Relaxed structures: P63/mmc LiO(11-20) on I-42d CuGaS2(110)

2 cells of LiO(11-20) on 2 of CuGaS2(110), with [0001] along [1-10]; the film is strained by −0.8% and −2.6% in the plane and +0.9% along its normal. The learned potential PET-MAD placed the film on the substrate, for up to three pairs of terminations. DFT then relaxed up to 6 Å on each side of the interface, with the rest of the substrate held and the rest of the film rigid, and the same atoms of each slab alone.

The interface (24 Cu, 24 Ga, 88 Li, 88 O and 48 S atoms), relaxed in r2SCAN+rVV10:
272
Lattice="4.3727 6.0972 0 -8.5019 6.0972 0 0 0 51.84" pbc="T T F"
S -3.189 2.337 6.668
S -5.254 8.434 6.668
S -7.486 5.406 6.992
S -1.048 5.406 6.992
Cu -1.369 3.237 7.521
Ga -5.573 6.471 7.513
Ga 0.864 6.471 7.513
Cu -3.434 9.334 7.521
Cu -6.149 8.968 8.689
Cu 0.289 8.968 8.689
S 0.088 2.283 8.9
S -4.242 5.25 8.867
S 2.195 5.25 8.867
Ga -2.126 6.092 8.865
Ga 4.312 6.092 8.865
S -1.976 8.38 8.9
S -3.174 2.287 10.734
Ga -1.013 3.061 10.744
Cu -5.294 6.093 10.729
Cu 1.143 6.093 10.729
S -5.239 8.384 10.734
Ga -3.078 9.158 10.744
S -7.455 5.346 10.751
S -1.018 5.346 10.751
Cu 0 0 12.62
S 0.029 2.285 12.621
Ga -4.251 3.049 12.62
Ga 2.186 3.049 12.62
S -4.22 5.337 12.618
S 2.218 5.337 12.618
Cu -2.065 6.097 12.62
S -2.035 8.382 12.621
S -3.187 2.288 14.497
Cu -1.032 3.049 14.496
S -1.003 5.334 14.494
Ga -5.283 6.097 14.496
Ga 1.154 6.097 14.496
S -5.252 8.385 14.497
Cu -3.097 9.146 14.496
S -3.067 11.431 14.494
Ga 0 0 16.371
S 0.031 2.288 16.37
Cu -4.251 3.049 16.371
Cu 2.186 3.049 16.371
S -4.221 5.334 16.373
S 2.216 5.334 16.373
Ga -2.065 6.097 16.371
S -2.033 8.385 16.37
Ga -1.032 3.049 18.247
S -7.438 5.337 18.249
S -1.001 5.337 18.249
Cu -5.283 6.097 18.247
Cu 1.154 6.097 18.247
S -5.254 8.382 18.245
S 1.183 8.382 18.245
Ga -3.097 9.146 18.247
Cu 0 0 20.123
S 0.029 2.285 20.125
Ga -4.251 3.049 20.123
Ga 2.186 3.049 20.123
S -4.22 5.337 20.121
S 2.218 5.337 20.121
Cu -2.065 6.097 20.123
S -2.035 8.382 20.125
S -3.187 2.288 22
Cu -1.032 3.049 21.999
S -1.003 5.334 21.997
Ga -5.283 6.097 21.999
Ga 1.154 6.097 21.999
S -5.252 8.385 22
Cu -3.097 9.146 21.999
S -3.067 11.431 21.997
S 2.265 5.305 23.821
S -1.978 8.392 23.821
Ga 0.026 0.048 23.868
S 0.005 2.321 23.907
Cu -4.215 3.114 23.883
S -4.238 5.391 23.914
Ga -2.074 6.096 23.854
Cu -6.33 9.113 23.89
Cu 1.129 6.156 25.542
Ga -3.115 9.22 25.601
S -3.169 2.306 25.747
S -0.962 5.336 25.697
S -7.356 5.394 25.728
S -5.236 8.442 25.79
Ga -0.985 3.041 25.877
Cu -5.15 6.123 25.937
Cu -2.425 6.202 27.108
Cu 4.134 6.216 27.275
S -2.265 8.415 27.516
S 0.352 2.328 27.639
Ga 2.409 3.532 27.558
S 1.982 5.716 27.571
Ga -0.033 8.982 27.589
S -4.207 5.115 27.785
O -0.052 8.271 29.431
O -5.337 9.767 29.393
Li 0.695 6.485 29.514
Li -3.406 9.646 29.486
Li -1.204 1.142 29.646
Li -2.732 4.562 29.611
Li -7.096 7.446 29.629
O -4.561 11.062 29.578
O -1.881 2.947 29.723
Li -3.339 7.065 29.664
O -1.016 7.12 29.651
O -5.291 7.157 29.734
Li 0.854 3.948 29.778
O -0.987 4.155 29.797
Li -5.319 4.287 29.833
O -6.163 5.94 29.869
Li -3.208 2.554 31.118
Li 2.889 5.057 31.134
O 1.011 5.427 31.122
O 1.867 6.684 31.109
O -3.251 8.524 31.115
Li -5.326 8.561 31.101
O -2.342 9.744 31.121
O 0.189 1.348 31.162
O 1.101 2.567 31.164
O -3.956 4.476 31.208
Li -7.481 5.553 31.222
Li -1.044 5.557 31.191
O -3.09 5.724 31.172
Li -1.388 8.099 31.182
Li -0.773 3.014 31.262
Li -4.977 6.116 31.289
Li 0.765 6.584 32.718
O -1.112 6.998 32.745
Li -7.115 7.6 32.744
O -0.225 8.239 32.716
Li -3.504 9.613 32.718
O -5.378 10.022 32.702
O -4.503 11.271 32.727
Li -1.115 0.989 32.761
O -1.877 2.907 32.793
Li 1.075 4.035 32.759
Li -5.347 4.052 32.783
O -0.985 4.151 32.8
Li -2.843 4.558 32.757
O -6.126 5.958 32.818
Li -3.169 7.093 32.761
O -5.247 7.211 32.797
O 0.271 1.37 34.315
Li -3.233 2.517 34.315
O 1.132 2.64 34.315
Li -0.73 3.03 34.316
O -3.98 4.419 34.315
Li 2.883 5.057 34.315
O 1.022 5.446 34.313
Li -7.484 5.566 34.315
Li -1.048 5.568 34.315
O -3.119 5.688 34.315
Li -4.981 6.079 34.316
O 1.882 6.716 34.316
Li -1.367 8.106 34.315
O -3.229 8.495 34.313
Li -5.299 8.617 34.315
O -2.369 9.765 34.316
Li -1.107 0.993 35.88
O -1.854 2.894 35.88
Li -5.358 4.042 35.88
Li 1.078 4.044 35.88
O -0.994 4.164 35.88
Li -2.855 4.554 35.88
O -6.105 5.943 35.88
Li 0.758 6.581 35.879
O -1.103 6.971 35.878
Li -3.173 7.092 35.88
O -5.245 7.212 35.88
Li -7.106 7.603 35.88
O -0.243 8.24 35.88
Li -3.493 9.63 35.879
O -5.354 10.019 35.878
O -4.494 11.289 35.88
O 0.271 1.37 37.444
Li -3.233 2.517 37.445
O 1.132 2.64 37.444
Li -0.73 3.03 37.445
O -3.98 4.419 37.444
Li 2.883 5.057 37.444
O 1.022 5.446 37.442
Li -7.484 5.566 37.445
Li -1.048 5.568 37.444
O -3.119 5.688 37.444
Li -4.981 6.079 37.445
O 1.882 6.716 37.445
Li -1.367 8.106 37.444
O -3.229 8.495 37.442
Li -5.299 8.617 37.444
O -2.369 9.765 37.445
Li -1.107 0.993 39.009
O -1.854 2.894 39.009
Li -5.358 4.042 39.009
Li 1.078 4.044 39.009
O -0.994 4.164 39.009
Li -2.855 4.554 39.01
O -6.105 5.943 39.009
Li 0.758 6.581 39.009
O -1.103 6.971 39.007
Li -3.173 7.092 39.009
O -5.245 7.212 39.009
Li -7.106 7.603 39.01
O -0.243 8.24 39.01
Li -3.493 9.63 39.009
O -5.354 10.019 39.007
O -4.494 11.289 39.01
O 0.271 1.37 40.574
Li -3.233 2.517 40.574
O 1.132 2.64 40.574
Li -0.73 3.03 40.574
O -3.98 4.419 40.574
Li 2.883 5.057 40.573
O 1.022 5.446 40.572
Li -7.484 5.566 40.574
Li -1.048 5.568 40.574
O -3.119 5.688 40.574
Li -4.981 6.079 40.574
O 1.882 6.716 40.575
Li -1.367 8.106 40.573
O -3.229 8.495 40.572
Li -5.299 8.617 40.574
O -2.369 9.765 40.575
Li -1.11 0.994 42.072
O -1.841 2.889 42.117
Li -5.36 4.043 42.072
Li 1.076 4.045 42.081
O -0.96 4.135 42.119
Li -2.831 4.536 42.133
O -6.092 5.938 42.117
Li 0.731 6.599 42.131
O -1.137 7 42.115
Li -3.175 7.094 42.081
O -5.211 7.183 42.119
Li -7.081 7.585 42.133
O -0.254 8.245 42.118
Li -3.52 9.647 42.131
O -5.388 10.048 42.115
O -4.505 11.294 42.118
O 0.337 1.333 43.737
Li -3.234 2.518 43.723
O 1.215 2.565 43.738
Li -0.681 2.995 43.656
O -3.913 4.382 43.737
Li 2.836 5.091 43.652
O 0.938 5.519 43.734
Li -7.485 5.566 43.723
O -3.036 5.614 43.738
Li -1.05 5.571 43.721
Li -4.932 6.043 43.656
O 1.818 6.748 43.735
Li -1.415 8.14 43.652
Li -5.301 8.619 43.721
O -3.313 8.568 43.734
O -2.433 9.797 43.735
Li -1.11 0.993 45.027
Li -5.361 4.041 45.027
Li 1.075 4.044 45.029
Li -3.176 7.092 45.029
O -1.71 2.8 45.213
O -0.827 4.036 45.22
O -5.96 5.848 45.213
O -5.078 7.085 45.22
O -1.268 7.097 45.207
O -0.382 8.332 45.215
O -5.519 10.146 45.207
O -4.633 11.381 45.215
Li -2.614 4.382 45.264
Li 0.517 6.75 45.262
Li -6.865 7.431 45.264
Li -3.734 9.799 45.262

The strained slab of P63/mmc LiO(11-20) alone (88 Li and 88 O atoms), relaxed in r2SCAN+rVV10:
176
Lattice="4.3727 6.0972 0 -8.5019 6.0972 0 0 0 28.8" pbc="T T F"
Li -2.593 4.423 6.541
Li 0.562 6.78 6.541
Li -6.844 7.471 6.541
Li -3.689 9.829 6.541
O -1.694 2.84 6.624
O -0.805 4.081 6.624
O -5.944 5.889 6.624
O -5.056 7.13 6.624
O -1.226 7.122 6.623
O -0.337 8.363 6.625
O -5.477 10.171 6.623
O -4.588 11.411 6.625
Li -1.076 1.028 6.799
Li -5.327 4.077 6.799
Li 1.11 4.077 6.795
Li -3.141 7.126 6.795
O 0.367 1.37 8.092
Li -3.202 2.553 8.08
O 1.249 2.603 8.091
O -3.884 4.418 8.092
Li -7.452 5.601 8.08
Li -1.016 5.602 8.076
O 0.971 5.551 8.091
O -3.002 5.652 8.091
O 1.854 6.785 8.093
O -3.28 8.6 8.091
Li -5.267 8.651 8.076
O -2.397 9.834 8.093
Li -0.653 3.033 8.175
Li 2.873 5.122 8.175
Li -4.904 6.082 8.175
Li -1.378 8.17 8.175
Li -1.076 1.029 9.74
O -1.809 2.923 9.726
Li -5.327 4.077 9.74
Li 1.11 4.077 9.73
O -0.926 4.168 9.727
Li -2.794 4.569 9.694
O -6.06 5.971 9.726
Li 0.763 6.634 9.693
O -1.105 7.035 9.726
Li -3.141 7.125 9.73
O -5.177 7.217 9.727
Li -7.045 7.618 9.694
O -0.222 8.28 9.727
Li -3.488 9.682 9.693
O -5.356 10.083 9.726
O -4.473 11.329 9.727
O 0.304 1.404 11.271
Li -3.2 2.551 11.271
O 1.164 2.674 11.271
Li -0.697 3.064 11.271
O -3.947 4.453 11.271
Li 2.916 5.091 11.27
O 1.055 5.48 11.269
Li -7.452 5.6 11.271
Li -1.015 5.602 11.271
O -3.087 5.722 11.271
Li -4.948 6.113 11.271
O 1.914 6.75 11.271
Li -1.335 8.14 11.27
O -3.196 8.529 11.269
Li -5.266 8.651 11.271
O -2.336 9.799 11.271
Li -1.075 1.027 12.836
O -1.822 2.929 12.835
Li -5.326 4.076 12.836
Li 1.11 4.078 12.835
O -0.961 4.198 12.835
Li -2.823 4.588 12.836
O -6.073 5.977 12.835
Li 0.79 6.615 12.835
O -1.071 7.005 12.833
Li -3.141 7.126 12.835
O -5.212 7.247 12.835
Li -7.074 7.637 12.836
O -0.211 8.274 12.836
Li -3.461 9.664 12.835
O -5.322 10.053 12.833
O -4.462 11.323 12.836
O 0.304 1.404 14.4
Li -3.2 2.551 14.4
O 1.164 2.674 14.4
Li -0.697 3.064 14.401
O -3.947 4.453 14.4
Li 2.916 5.091 14.4
O 1.055 5.48 14.398
Li -7.452 5.6 14.4
Li -1.015 5.602 14.4
O -3.087 5.722 14.4
Li -4.948 6.113 14.401
O 1.914 6.75 14.401
Li -1.335 8.14 14.4
O -3.196 8.529 14.398
Li -5.266 8.651 14.4
O -2.336 9.799 14.401
Li -1.075 1.027 15.965
O -1.822 2.929 15.964
Li -5.326 4.076 15.965
Li 1.11 4.078 15.965
O -0.961 4.198 15.965
Li -2.823 4.588 15.965
O -6.073 5.977 15.964
Li 0.79 6.615 15.964
O -1.071 7.005 15.963
Li -3.141 7.126 15.965
O -5.212 7.247 15.965
Li -7.074 7.637 15.965
O -0.211 8.274 15.965
Li -3.461 9.664 15.964
O -5.322 10.053 15.963
O -4.462 11.323 15.965
O 0.304 1.404 17.529
Li -3.2 2.551 17.529
O 1.164 2.674 17.529
Li -0.697 3.064 17.53
O -3.947 4.453 17.529
Li 2.916 5.091 17.529
O 1.055 5.48 17.527
Li -7.452 5.6 17.529
Li -1.015 5.602 17.529
O -3.087 5.722 17.529
Li -4.948 6.113 17.53
O 1.914 6.75 17.53
Li -1.335 8.14 17.529
O -3.196 8.529 17.527
Li -5.266 8.651 17.529
O -2.336 9.799 17.53
Li -1.077 1.028 19.028
Li -5.328 4.077 19.028
Li 1.108 4.079 19.036
Li -3.143 7.128 19.036
O -1.808 2.923 19.073
O -0.928 4.169 19.074
Li -2.798 4.57 19.088
O -6.059 5.972 19.073
Li 0.763 6.633 19.087
O -1.104 7.034 19.07
O -5.179 7.217 19.074
Li -7.049 7.619 19.088
O -0.222 8.279 19.073
Li -3.488 9.681 19.087
O -5.355 10.082 19.07
O -4.473 11.328 19.073
Li -0.649 3.029 20.612
Li 2.868 5.125 20.608
Li -4.9 6.077 20.612
Li -1.383 8.174 20.608
O 0.37 1.367 20.692
Li -3.201 2.552 20.679
O 1.247 2.599 20.694
O -3.881 4.416 20.692
Li -7.452 5.6 20.679
O -3.004 5.648 20.694
Li -1.017 5.605 20.677
O 0.97 5.554 20.689
O 1.851 6.783 20.691
O -3.281 8.602 20.689
Li -5.268 8.653 20.677
O -2.4 9.831 20.691
Li -1.078 1.027 21.983
Li -5.329 4.075 21.983
Li 1.107 4.078 21.985
Li -3.143 7.126 21.985
O -1.677 2.834 22.169
O -0.795 4.07 22.175
Li -2.582 4.416 22.219
O -5.928 5.883 22.169
Li 0.549 6.785 22.218
O -5.045 7.119 22.175
O -1.235 7.131 22.162
Li -6.833 7.465 22.219
O -0.349 8.367 22.171
Li -3.702 9.833 22.218
O -5.486 10.18 22.162
O -4.6 11.415 22.171
